Relaxed structures from a DFT study of Sn on Si's site at the C core of the basal 30° Shockley partial in SiC (P63mc)

They can include metastable forms and reference structures, such as a clean host or a free molecule. Learned potentials proposed many of the starting structures, and made any amorphous part.

The defect in the dipole's cell (C448Si447Sn, charge -2), relaxed in r2SCAN:
896
Lattice="19.1785 -20.1684 -0.681 18.2296 20.1684 0.7312 0 0 12.3107" pbc="T T T"
Si 20.822 -2.2 0.129
C 15.428 -0.336 0.085
C 17.262 -17.957 0.193
Si 20.832 -17.334 0.198
C 20.902 -5.355 0.24
Si 19.108 -4.73 0.226
C 19.061 -2.836 0.153
C 24.436 -2.8 0.183
Si 15.49 -2.225 0.188
Si 26.21 -2.137 0.196
Si 11.806 0.244 0.164
C 15.548 -15.436 0.286
C 20.881 -15.442 0.251
Si 19.11 -14.81 0.261
C 19.138 -12.914 0.291
C 24.497 -12.923 0.316
Si 15.583 -12.288 0.324
Si 20.924 -12.291 0.292
C 15.592 -10.406 0.323
C 20.932 -10.399 0.302
Si 17.369 -9.773 0.301
Si 22.714 -9.764 0.324
C 17.365 -7.883 0.282
C 22.708 -7.861 0.317
Si 15.583 -7.263 0.297
Si 20.92 -7.245 0.283
C 15.568 -5.384 0.268
Si 13.782 -4.763 0.313
Si 24.476 -4.697 0.277
C 13.75 -2.889 0.279
C 13.804 -12.906 0.364
C 10.257 -10.392 0.428
C 26.287 -10.402 0.385
Si 12.036 -9.771 0.374
C 12.034 -7.893 0.355
Si 10.255 -7.27 0.415
Si 26.286 -7.212 0.392
C 10.254 -5.404 0.425
C 26.283 -5.299 0.358
Si 28.07 -9.769 0.452
C 28.067 -7.854 0.477
Si 8.484 -4.768 0.51
Si 29.895 -4.699 0.544
Si 10.24 -2.252 0.453
C 10.24 -0.468 0.525
C 31.672 -5.35 0.597
C 8.479 -2.902 0.572
C 29.938 -2.801 0.604
C 3.216 -2.842 0.671
Si 5.004 -2.216 0.658
Si 31.751 -2.192 0.69
Si 8.655 0.249 0.732
C 5.068 -0.323 0.755
C 31.875 -0.297 0.837
Si 3.324 0.311 0.78
Si 35.415 0.321 0.841
Si 30.14 0.344 0.91
C 3.417 2.204 0.877
Si 7.039 2.792 0.947
C 8.812 2.142 1.011
C 30.199 2.242 1.025
Si 33.735 2.845 0.962
C 7.078 4.695 1
Si 5.299 5.339 0.968
Si 7.111 7.857 1.042
Si 28.479 2.972 1.142
Si 10.695 5.287 1.121
Si 32.015 5.375 1.07
C 10.69 7.212 1.124
C 28.489 4.827 1.163
Si 26.709 5.422 1.24
C 26.708 7.297 1.232
Si 12.471 7.854 1.207
Si 28.487 7.907 1.173
C 12.463 9.758 1.217
Si 24.927 10.403 1.23
C 24.928 12.28 1.228
Si 12.472 12.923 1.248
C 25.001 2.253 1.314
Si 12.52 2.772 1.34
C 12.5 4.684 1.255
C 23.184 4.753 1.321
Si 16.078 5.347 1.324
Si 21.405 5.374 1.341
C 16.055 7.248 1.282
C 21.385 7.265 1.309
Si 17.828 7.876 1.303
Si 23.154 7.899 1.285
C 17.819 9.766 1.293
C 23.15 9.777 1.268
Si 14.248 10.39 1.262
Si 19.597 10.401 1.294
C 14.253 12.292 1.283
C 19.603 12.293 1.302
Si 17.828 12.916 1.31
Si 23.161 12.915 1.273
C 17.851 14.805 1.342
C 23.174 14.794 1.306
Si 16.081 15.439 1.341
Si 21.413 15.435 1.342
Si 25.077 0.353 1.435
C 14.352 2.184 1.416
C 19.715 2.216 1.424
Si 17.922 2.835 1.421
Si 23.226 2.866 1.37
C 17.87 4.727 1.355
C 16.127 17.334 1.402
Si 17.919 17.964 1.421
C 23.351 -0.297 1.523
Si 19.819 0.32 1.531
C 17.991 19.859 1.501
C 18.081 -0.323 1.569
Si 14.494 0.282 1.605
C 19.923 -17.959 1.723
Si 18.162 -17.33 1.741
C 16.408 -2.853 1.724
C 21.738 -2.824 1.691
Si 18.158 -2.212 1.68
Si 23.505 -2.182 1.686
C 12.764 -0.368 1.721
C 18.21 -15.44 1.794
Si 16.443 -14.806 1.824
Si 21.788 -14.815 1.8
C 21.815 -12.915 1.83
Si 18.25 -12.291 1.834
C 18.26 -10.404 1.839
Si 20.039 -9.769 1.838
C 14.701 -7.892 1.846
C 20.034 -7.874 1.823
Si 18.25 -7.255 1.814
C 18.233 -5.369 1.777
C 23.586 -5.335 1.818
Si 16.445 -4.743 1.788
Si 21.786 -4.719 1.773
C 27.208 -2.721 1.816
Si 12.848 -2.246 1.817
C 16.469 -12.915 1.854
Si 12.922 -12.275 1.913
Si 23.605 -12.295 1.852
C 12.928 -10.402 1.905
C 23.609 -10.396 1.87
Si 14.704 -9.775 1.866
Si 25.394 -9.762 1.914
C 25.389 -7.848 1.92
Si 12.919 -7.276 1.884
Si 23.599 -7.231 1.861
C 12.91 -5.408 1.869
Si 27.192 -4.655 1.903
Si 9.365 -9.77 1.974
C 9.363 -7.899 1.961
Si 7.591 -7.27 2.026
Si 28.965 -7.224 2.034
Si 11.133 -4.775 1.957
C 11.109 -2.904 1.989
C 7.596 -5.402 2.054
C 28.976 -5.317 2.051
Si 5.839 -4.744 2.114
Si 7.649 -2.24 2.142
Si 29.051 -2.16 2.144
Si 32.581 -4.722 2.16
C 5.861 -2.857 2.179
C 32.628 -2.825 2.228
Si 2.348 -2.207 2.221
Si 34.428 -2.201 2.268
C 7.725 -0.352 2.27
C 2.412 -0.312 2.299
Si 0.662 0.318 2.319
Si 5.985 0.291 2.312
Si 27.636 0.551 2.347
C 34.512 -0.306 2.367
Si 32.757 0.329 2.403
Si 4.335 2.822 2.437
C 29.273 -0.293 2.455
C 6.103 2.185 2.456
C 32.84 2.219 2.496
C 4.385 4.718 2.491
Si 9.77 2.714 2.617
Si 31.089 2.861 2.566
C 9.789 4.647 2.63
C 31.122 4.749 2.614
Si 7.999 5.304 2.562
C 8.006 7.223 2.587
C 27.62 2.369 2.705
Si 29.368 5.419 2.694
C 29.375 7.294 2.703
Si 9.793 7.845 2.653
C 9.786 9.756 2.68
Si 11.568 10.394 2.745
Si 25.852 2.919 2.824
C 25.827 4.791 2.798
Si 13.393 5.324 2.794
Si 24.054 5.398 2.844
C 13.377 7.233 2.758
C 18.723 7.256 2.848
C 24.043 7.282 2.821
Si 15.154 7.865 2.809
Si 20.494 7.886 2.846
Si 25.817 7.906 2.778
C 15.144 9.76 2.806
C 20.487 9.771 2.831
C 25.815 9.777 2.761
Si 16.925 10.394 2.829
Si 22.263 10.406 2.811
C 11.569 12.303 2.772
C 16.931 12.292 2.844
C 22.268 12.292 2.815
Si 15.153 12.915 2.831
Si 20.497 12.918 2.842
C 11.605 2.127 2.878
C 22.364 2.23 2.928
Si 15.243 2.818 2.94
Si 20.582 2.848 2.949
C 15.196 4.714 2.863
C 20.531 4.737 2.891
Si 18.747 5.361 2.886
C 15.176 14.808 2.863
C 20.515 14.803 2.874
Si 18.75 15.437 2.891
C 18.79 17.331 2.949
C 26.058 -0.247 2.99
Si 22.456 0.335 3.043
C 17.052 2.206 2.97
C 15.453 -0.341 3.131
C 20.717 -0.312 3.087
Si 17.177 0.308 3.087
C 19.066 -2.838 3.232
Si 20.823 -2.2 3.208
Si 11.777 0.221 3.235
C 17.262 -17.957 3.27
Si 20.829 -17.333 3.275
C 20.88 -15.441 3.329
Si 19.11 -14.81 3.338
C 15.576 -5.388 3.344
C 20.903 -5.356 3.319
Si 19.111 -4.731 3.304
C 13.773 -2.888 3.331
C 24.452 -2.787 3.26
Si 15.51 -2.229 3.254
Si 26.238 -2.118 3.28
C 15.548 -15.435 3.363
C 13.804 -12.907 3.441
C 19.138 -12.914 3.369
C 24.497 -12.923 3.393
Si 15.584 -12.29 3.401
Si 20.924 -12.291 3.37
C 15.594 -10.41 3.399
C 20.932 -10.399 3.38
Si 17.37 -9.775 3.378
Si 22.714 -9.765 3.402
C 12.034 -7.905 3.433
C 17.368 -7.885 3.359
C 22.708 -7.863 3.395
Si 15.587 -7.267 3.374
Si 20.921 -7.246 3.361
C 26.285 -5.299 3.434
Si 13.793 -4.769 3.381
Si 24.481 -4.69 3.354
C 10.255 -10.394 3.505
C 26.287 -10.403 3.463
Si 12.036 -9.778 3.452
Si 28.07 -9.769 3.528
Si 10.252 -7.29 3.489
Si 26.286 -7.212 3.468
C 10.248 -5.433 3.499
C 28.067 -7.854 3.554
Si 8.481 -4.785 3.591
Si 29.894 -4.7 3.626
Si 10.243 -2.324 3.594
C 31.672 -5.35 3.675
C 8.475 -2.916 3.659
C 3.21 -2.844 3.747
C 29.934 -2.803 3.694
Si 4.994 -2.216 3.734
Si 31.746 -2.187 3.775
C 5.05 -0.323 3.822
C 31.856 -0.293 3.934
Si 8.579 0.248 3.874
Si 3.312 0.312 3.85
Si 35.415 0.321 3.916
Si 30.1 0.352 4.006
C 3.413 2.205 3.955
Si 7.032 2.795 4.031
Si 33.735 2.846 4.039
Si 5.298 5.34 4.046
C 8.808 2.135 4.095
C 30.202 2.24 4.11
C 7.078 4.695 4.08
Si 32.015 5.374 4.147
Si 7.111 7.857 4.12
C 10.218 -0.516 4.151
Si 28.473 2.929 4.229
C 28.485 4.802 4.245
Si 10.698 5.289 4.196
C 10.691 7.213 4.201
C 12.505 4.686 4.321
Si 26.711 5.416 4.319
C 26.708 7.293 4.31
Si 12.472 7.854 4.279
Si 28.486 7.907 4.25
C 12.464 9.758 4.292
C 23.15 9.777 4.345
Si 14.248 10.39 4.339
Si 24.927 10.403 4.307
C 24.929 12.282 4.304
Si 12.472 12.923 4.326
Si 23.16 12.913 4.35
C 25.001 2.262 4.389
Si 12.536 2.78 4.404
Si 23.227 2.867 4.445
C 17.87 4.727 4.432
C 23.183 4.754 4.398
Si 16.078 5.347 4.4
Si 21.405 5.374 4.418
C 16.055 7.247 4.358
C 21.385 7.266 4.387
Si 17.828 7.876 4.38
Si 23.154 7.899 4.362
C 17.819 9.766 4.37
Si 19.597 10.4 4.371
C 14.253 12.293 4.36
C 19.603 12.293 4.38
Si 17.828 12.916 4.388
C 17.85 14.805 4.419
C 23.172 14.793 4.382
Si 16.08 15.438 4.418
Si 21.41 15.434 4.418
Si 25.117 0.37 4.498
C 14.367 2.186 4.482
C 19.716 2.216 4.503
Si 17.923 2.835 4.499
C 16.127 17.333 4.478
Si 17.917 17.964 4.497
C 18.081 -0.323 4.646
C 23.37 -0.289 4.586
Si 14.549 0.285 4.637
Si 19.819 0.32 4.609
C 17.989 19.859 4.574
C 12.859 -0.379 4.689
C 19.919 -17.958 4.8
Si 18.16 -17.329 4.818
C 16.414 -2.854 4.8
C 21.741 -2.821 4.768
Si 18.161 -2.212 4.757
Si 23.51 -2.174 4.76
C 18.209 -15.439 4.872
Si 16.442 -14.806 4.902
Si 21.786 -14.813 4.878
C 16.468 -12.915 4.932
C 21.814 -12.913 4.907
Si 18.25 -12.291 4.912
Si 23.605 -12.296 4.93
C 18.26 -10.405 4.917
C 23.609 -10.396 4.948
Si 14.708 -9.781 4.944
Si 20.039 -9.77 4.916
C 14.71 -7.903 4.923
C 20.035 -7.875 4.901
Si 18.251 -7.256 4.892
Si 23.6 -7.231 4.937
C 12.933 -5.437 4.938
C 18.235 -5.37 4.855
C 23.587 -5.335 4.893
Si 16.449 -4.745 4.865
Si 21.788 -4.717 4.85
C 27.199 -2.731 4.897
Si 12.885 -2.272 4.865
Si 12.923 -12.276 4.991
C 12.929 -10.403 4.984
Si 25.394 -9.76 4.991
C 9.362 -7.902 5.041
C 25.389 -7.846 4.997
Si 12.93 -7.294 4.958
Si 11.158 -4.84 5.019
Si 27.19 -4.658 4.982
C 11.175 -3.015 5.022
Si 9.364 -9.773 5.054
Si 7.59 -7.272 5.106
Si 28.965 -7.226 5.112
C 7.592 -5.403 5.134
C 28.974 -5.321 5.13
Si 5.832 -4.749 5.191
Si 32.583 -4.724 5.237
Si 7.613 -2.241 5.221
Si 29.022 -2.148 5.223
C 5.842 -2.866 5.255
C 32.634 -2.828 5.304
Si 2.342 -2.207 5.298
Si 34.431 -2.201 5.344
C 7.621 -0.355 5.347
C 2.401 -0.312 5.372
C 34.52 -0.306 5.442
Si 0.655 0.319 5.395
Si 5.929 0.295 5.393
C 29.161 -0.263 5.516
Si 32.77 0.331 5.472
C 6.092 2.187 5.535
Si 4.329 2.827 5.516
C 32.844 2.22 5.574
Si 31.094 2.863 5.641
C 4.382 4.721 5.569
Si 8.002 5.303 5.641
Si 9.796 2.717 5.694
C 9.796 4.649 5.705
C 31.124 4.75 5.691
C 8.007 7.223 5.665
Si 9.792 7.849 5.729
C 27.591 2.373 5.778
Si 29.37 5.421 5.763
C 13.378 7.242 5.83
C 29.376 7.295 5.778
C 9.786 9.759 5.756
C 25.814 9.775 5.838
Si 11.569 10.393 5.822
C 11.569 12.302 5.85
C 10.258 -0.523 5.91
C 11.65 2.15 5.94
Si 25.838 2.929 5.899
C 15.194 4.716 5.939
C 25.822 4.797 5.877
Si 13.396 5.339 5.863
Si 24.051 5.402 5.922
C 18.723 7.256 5.927
C 24.041 7.284 5.899
Si 15.155 7.868 5.885
Si 20.494 7.885 5.924
Si 25.816 7.905 5.855
C 15.145 9.763 5.884
C 20.486 9.771 5.908
Si 16.926 10.395 5.907
Si 22.263 10.405 5.889
C 16.932 12.292 5.921
C 22.267 12.291 5.892
Si 15.153 12.915 5.909
Si 20.496 12.917 5.919
C 15.177 14.807 5.941
C 25.951 -0.285 6.047
C 17.049 2.207 6.048
C 22.366 2.23 6.006
Si 15.241 2.82 6.017
Si 20.582 2.847 6.028
C 20.531 4.736 5.969
Si 18.746 5.36 5.965
C 20.513 14.802 5.951
Si 18.748 15.437 5.968
C 18.786 17.33 6.026
Si 11.904 0.241 6.139
Si 22.464 0.336 6.114
Si 27.591 0.555 6.142
C 15.456 -0.338 6.199
C 20.72 -0.311 6.166
Si 17.178 0.308 6.164
C 17.261 -17.957 6.349
C 19.063 -2.836 6.313
C 24.436 -2.8 6.339
Si 15.513 -2.228 6.329
Si 20.824 -2.2 6.287
Si 20.825 -17.33 6.353
C 15.547 -15.435 6.442
C 20.878 -15.439 6.406
Si 19.108 -14.808 6.416
C 19.137 -12.913 6.447
Si 20.923 -12.29 6.448
C 17.37 -7.886 6.438
Si 20.921 -7.245 6.439
C 15.58 -5.391 6.421
C 20.903 -5.355 6.396
Si 19.11 -4.73 6.383
Si 24.475 -4.697 6.433
C 13.783 -2.902 6.395
Si 26.21 -2.137 6.352
C 13.804 -12.906 6.52
C 24.498 -12.925 6.47
Si 15.583 -12.29 6.48
C 15.594 -10.41 6.479
C 20.932 -10.398 6.458
C 26.286 -10.4 6.539
Si 12.037 -9.778 6.531
Si 17.371 -9.775 6.457
Si 22.714 -9.764 6.479
C 12.036 -7.903 6.511
C 22.709 -7.861 6.473
Si 15.589 -7.269 6.452
Si 26.286 -7.212 6.547
C 26.282 -5.299 6.514
Si 13.798 -4.777 6.452
Si 10.271 -2.319 6.515
C 10.256 -10.395 6.584
Si 28.07 -9.768 6.606
C 28.067 -7.853 6.632
Si 10.252 -7.291 6.571
C 10.251 -5.434 6.572
Si 8.486 -4.776 6.663
Si 29.895 -4.699 6.699
C 8.491 -2.9 6.715
C 31.672 -5.349 6.752
C 3.204 -2.846 6.824
C 29.939 -2.801 6.759
Si 4.984 -2.216 6.813
Si 31.752 -2.192 6.846
C 5.011 -0.324 6.896
Si 8.694 0.204 6.856
Si 3.291 0.315 6.928
C 31.876 -0.297 6.993
Si 35.413 0.321 6.996
C 3.406 2.208 7.032
Si 30.14 0.344 7.066
Si 7.048 2.773 7.104
Si 33.735 2.845 7.118
Si 5.301 5.334 7.122
C 8.847 2.112 7.164
C 30.2 2.242 7.181
C 7.085 4.685 7.156
Si 32.014 5.374 7.225
Si 7.11 7.861 7.196
Si 28.479 2.972 7.297
C 28.489 4.827 7.319
Si 10.694 5.306 7.275
C 10.689 7.224 7.278
Si 28.486 7.905 7.329
C 12.508 4.724 7.389
Si 26.709 5.421 7.396
C 16.053 7.248 7.437
C 26.707 7.296 7.388
Si 12.473 7.856 7.357
Si 23.153 7.899 7.44
C 12.465 9.759 7.37
C 17.818 9.766 7.448
C 23.149 9.776 7.423
Si 14.249 10.391 7.416
Si 19.597 10.4 7.449
Si 24.927 10.401 7.385
C 14.253 12.293 7.438
C 24.927 12.278 7.381
Si 12.473 12.923 7.404
Si 23.159 12.912 7.428
C 25.001 2.253 7.47
Si 12.536 2.835 7.47
Si 23.225 2.866 7.526
C 17.867 4.726 7.511
C 23.183 4.753 7.477
Si 16.074 5.347 7.479
Si 21.404 5.373 7.497
C 21.384 7.265 7.465
Si 17.827 7.876 7.458
C 19.603 12.293 7.458
Si 17.828 12.916 7.466
C 17.85 14.805 7.498
C 23.169 14.79 7.46
Si 16.08 15.439 7.496
Si 21.408 15.433 7.496
C 12.838 -0.418 7.634
Si 25.077 0.353 7.592
C 14.353 2.192 7.561
C 19.712 2.216 7.581
Si 17.918 2.834 7.578
C 16.126 17.334 7.558
Si 17.917 17.964 7.576
C 18.066 -0.321 7.73
C 23.35 -0.297 7.681
Si 14.518 0.285 7.693
Si 19.811 0.319 7.69
C 17.988 19.859 7.656
C 21.737 -2.823 7.849
Si 18.153 -2.21 7.839
Si 23.505 -2.182 7.844
C 19.92 -17.958 7.879
Si 18.161 -17.329 7.896
C 18.231 -5.367 7.934
Si 16.443 -4.74 7.945
Si 21.785 -4.719 7.929
C 16.401 -2.848 7.884
Si 12.864 -2.27 7.911
C 18.209 -15.439 7.95
Si 16.443 -14.806 7.98
Si 21.787 -14.813 7.955
C 16.468 -12.914 8.011
C 21.814 -12.913 7.985
Si 18.25 -12.291 7.991
Si 23.605 -12.296 8.007
C 18.26 -10.404 7.996
C 23.609 -10.396 8.025
Si 14.705 -9.776 8.022
Si 20.039 -9.769 7.994
C 14.704 -7.894 8
C 20.033 -7.873 7.98
Si 12.923 -7.277 8.036
Si 18.249 -7.254 7.971
Si 23.599 -7.231 8.016
C 12.92 -5.409 8.015
C 23.585 -5.335 7.974
C 27.208 -2.721 7.971
Si 12.923 -12.275 8.07
C 12.929 -10.401 8.063
Si 9.365 -9.771 8.133
Si 25.394 -9.76 8.07
C 9.363 -7.899 8.121
C 25.389 -7.847 8.075
Si 11.142 -4.788 8.08
Si 27.192 -4.655 8.059
C 11.134 -2.928 8.058
Si 7.59 -7.272 8.18
Si 28.966 -7.224 8.189
C 7.592 -5.406 8.203
C 28.976 -5.317 8.206
Si 5.835 -4.745 8.265
Si 32.581 -4.722 8.316
C 5.85 -2.862 8.322
Si 7.635 -2.233 8.29
Si 29.051 -2.16 8.299
C 32.629 -2.825 8.384
Si 2.344 -2.207 8.378
Si 34.428 -2.201 8.424
C 7.631 -0.35 8.354
Si 5.933 0.295 8.433
C 2.403 -0.312 8.458
C 34.513 -0.306 8.524
Si 0.657 0.319 8.477
Si 27.636 0.551 8.502
C 29.273 -0.293 8.61
Si 32.758 0.329 8.559
C 6.094 2.187 8.605
Si 4.331 2.827 8.59
C 4.383 4.721 8.646
C 32.84 2.219 8.652
Si 31.089 2.861 8.722
Si 7.993 5.319 8.717
C 8 7.234 8.741
Si 9.769 2.765 8.771
C 9.775 4.684 8.781
C 31.122 4.749 8.77
Si 29.368 5.419 8.85
Si 9.79 7.852 8.809
C 9.786 9.761 8.835
C 27.62 2.369 8.86
C 13.376 7.243 8.914
C 29.375 7.294 8.86
Si 25.817 7.906 8.933
C 25.815 9.777 8.916
Si 11.569 10.393 8.9
C 11.569 12.303 8.928
C 11.613 2.368 9.009
Si 25.853 2.919 8.98
C 15.19 4.715 9.019
C 20.529 4.737 9.047
C 25.827 4.791 8.953
Si 13.393 5.34 8.951
Si 18.744 5.36 9.043
Si 24.054 5.399 9
C 18.722 7.256 9.004
C 24.043 7.282 8.977
Si 15.154 7.868 8.964
Si 20.493 7.885 9.001
C 15.145 9.763 8.962
C 20.486 9.771 8.986
Si 16.926 10.395 8.985
Si 22.263 10.405 8.967
C 16.932 12.293 8.999
C 22.267 12.291 8.971
Si 15.153 12.916 8.987
Si 20.497 12.917 8.998
C 15.176 14.808 9.019
C 20.514 14.802 9.031
Si 18.749 15.437 9.047
C 26.058 -0.247 9.146
C 17.04 2.206 9.127
C 22.361 2.23 9.084
Si 15.232 2.816 9.099
Si 20.579 2.847 9.106
C 18.788 17.33 9.105
C 20.709 -0.312 9.246
Si 17.143 0.308 9.248
Si 22.451 0.335 9.2
C 10.023 -0.584 9.333
C 15.395 -0.33 9.293
Sn 11.805 0.282 9.328
C 17.262 -17.957 9.426
Si 20.83 -17.333 9.43
C 19.058 -2.836 9.391
C 24.453 -2.788 9.416
Si 15.485 -2.22 9.413
Si 20.818 -2.2 9.366
Si 26.238 -2.118 9.435
C 15.548 -15.435 9.519
C 20.88 -15.44 9.484
Si 19.11 -14.809 9.494
C 19.138 -12.914 9.524
C 24.496 -12.923 9.549
Si 20.924 -12.29 9.525
C 20.932 -10.398 9.536
Si 17.369 -9.772 9.535
C 17.364 -7.881 9.515
Si 15.582 -7.259 9.53
Si 20.92 -7.245 9.517
C 15.566 -5.378 9.499
C 20.9 -5.355 9.475
Si 13.779 -4.751 9.536
Si 19.107 -4.729 9.461
Si 24.481 -4.69 9.51
C 13.74 -2.861 9.486
C 13.805 -12.906 9.598
Si 15.583 -12.288 9.558
C 15.593 -10.406 9.557
C 26.286 -10.4 9.619
Si 12.036 -9.771 9.608
Si 22.714 -9.764 9.557
C 12.035 -7.894 9.588
C 22.707 -7.862 9.55
Si 10.255 -7.272 9.645
Si 26.286 -7.212 9.624
C 10.252 -5.408 9.646
C 26.285 -5.299 9.59
Si 10.206 -2.31 9.616
C 10.257 -10.391 9.662
Si 28.07 -9.768 9.684
C 28.067 -7.853 9.71
Si 8.471 -4.785 9.741
C 31.672 -5.35 9.831
Si 29.894 -4.7 9.781
C 8.452 -2.936 9.798
C 29.935 -2.803 9.849
C 3.213 -2.843 9.901
Si 5 -2.217 9.887
Si 31.746 -2.187 9.931
Si 8.585 0.233 9.935
C 5.05 -0.323 9.976
Si 3.314 0.312 10.008
C 31.856 -0.293 10.089
Si 35.417 0.321 10.074
C 3.413 2.205 10.109
Si 30.1 0.352 10.161
C 8.821 2.129 10.235
Si 7.04 2.788 10.18
Si 33.735 2.846 10.195
C 7.078 4.695 10.232
Si 5.298 5.339 10.201
C 30.202 2.24 10.265
Si 32.016 5.375 10.303
Si 7.109 7.861 10.276
Si 28.474 2.929 10.384
C 28.485 4.803 10.4
Si 10.693 5.305 10.356
C 10.688 7.224 10.358
Si 12.472 7.855 10.44
Si 28.486 7.909 10.407
C 12.465 9.759 10.449
C 25.001 2.262 10.544
C 12.509 4.732 10.498
Si 26.711 5.417 10.474
C 16.052 7.247 10.515
C 21.385 7.266 10.542
C 26.709 7.295 10.465
Si 17.827 7.876 10.536
Si 23.154 7.899 10.517
C 17.818 9.766 10.526
C 23.15 9.777 10.5
Si 14.249 10.391 10.495
Si 19.597 10.4 10.527
Si 24.927 10.404 10.463
C 14.253 12.293 10.516
C 19.603 12.293 10.536
C 24.929 12.282 10.46
Si 12.472 12.923 10.482
Si 17.829 12.916 10.544
Si 23.161 12.914 10.506
C 23.174 14.793 10.537
C 14.346 2.192 10.645
Si 12.528 2.844 10.582
Si 23.226 2.867 10.6
C 17.866 4.726 10.589
C 23.183 4.754 10.554
Si 16.073 5.346 10.558
Si 21.405 5.374 10.573
C 17.851 14.805 10.576
Si 16.081 15.438 10.574
Si 21.412 15.435 10.574
C 16.128 17.333 10.635
C 23.369 -0.289 10.74
Si 25.116 0.37 10.652
C 19.709 2.215 10.659
Si 17.915 2.833 10.657
Si 17.919 17.964 10.654
C 17.991 19.859 10.735
C 18.055 -0.322 10.805
Si 14.504 0.285 10.848
Si 19.803 0.319 10.765
C 21.741 -2.821 10.922
Si 18.145 -2.211 10.915
Si 23.509 -2.174 10.915
C 19.923 -17.959 10.956
Si 18.162 -17.33 10.974
C 18.21 -15.44 11.028
Si 21.788 -14.814 11.033
Si 18.247 -7.253 11.048
C 18.227 -5.366 11.011
C 23.586 -5.335 11.048
Si 16.437 -4.738 11.023
Si 21.787 -4.717 11.005
C 16.39 -2.846 10.961
Si 16.443 -14.806 11.058
C 16.468 -12.914 11.088
C 21.814 -12.914 11.063
Si 12.923 -12.273 11.146
Si 18.25 -12.291 11.068
Si 23.604 -12.295 11.086
C 12.928 -10.399 11.139
C 18.26 -10.403 11.072
C 23.609 -10.395 11.103
Si 14.704 -9.772 11.099
Si 20.038 -9.768 11.071
Si 25.394 -9.76 11.148
C 14.701 -7.889 11.078
C 20.032 -7.873 11.057
Si 12.92 -7.267 11.114
Si 23.599 -7.231 11.092
C 12.911 -5.397 11.098
Si 27.19 -4.658 11.137
C 27.199 -2.731 11.052
Si 12.845 -2.267 11.06
C 12.84 -0.415 11.062
Si 9.367 -9.765 11.21
C 9.366 -7.89 11.197
C 25.389 -7.846 11.153
Si 11.13 -4.768 11.175
C 11.104 -2.911 11.175
Si 7.59 -7.27 11.262
Si 28.965 -7.226 11.267
C 7.594 -5.407 11.292
C 28.974 -5.321 11.285
Si 5.838 -4.745 11.346
Si 32.583 -4.723 11.393
C 5.854 -2.861 11.408
Si 7.639 -2.237 11.369
Si 29.022 -2.148 11.378
C 32.634 -2.828 11.459
Si 2.351 -2.207 11.456
Si 34.431 -2.201 11.5
C 7.674 -0.351 11.482
C 2.417 -0.312 11.537
Si 5.965 0.293 11.532
C 34.52 -0.306 11.598
Si 0.665 0.318 11.555
Si 32.77 0.331 11.628
C 29.161 -0.263 11.671
C 6.098 2.188 11.685
C 32.844 2.22 11.729
Si 4.334 2.825 11.668
C 4.383 4.72 11.724
Si 9.783 2.71 11.849
Si 31.094 2.864 11.796
C 31.124 4.75 11.847
Si 8 5.304 11.794
C 8.006 7.224 11.819
C 27.591 2.373 11.933
C 9.791 4.649 11.858
Si 29.37 5.422 11.919
C 29.376 7.296 11.933
Si 9.791 7.849 11.888
C 9.786 9.759 11.914
C 25.822 4.798 12.032
Si 13.395 5.34 12.041
C 13.378 7.243 11.999
Si 15.155 7.868 12.044
Si 25.818 7.908 12.01
C 15.145 9.763 12.04
C 25.817 9.779 11.993
Si 11.569 10.393 11.979
Si 22.263 10.406 12.045
C 11.569 12.302 12.005
C 22.268 12.292 12.048
C 11.629 2.153 12.1
Si 25.838 2.93 12.054
C 15.192 4.715 12.1
C 20.531 4.736 12.124
Si 18.746 5.36 12.119
Si 24.051 5.402 12.077
C 18.723 7.256 12.081
C 24.042 7.285 12.054
Si 20.494 7.886 12.079
C 20.487 9.771 12.064
Si 16.926 10.395 12.062
C 16.932 12.292 12.077
Si 15.153 12.915 12.065
Si 20.498 12.918 12.076
C 15.178 14.807 12.097
C 20.516 14.803 12.108
Si 18.751 15.438 12.124
C 25.951 -0.285 12.201
C 17.042 2.206 12.207
C 22.365 2.23 12.16
Si 15.231 2.817 12.18
Si 20.581 2.847 12.182
C 18.792 17.331 12.183
C 20.718 -0.312 12.316
Si 17.159 0.307 12.336
Si 22.463 0.335 12.266
Si 27.591 0.555 12.296
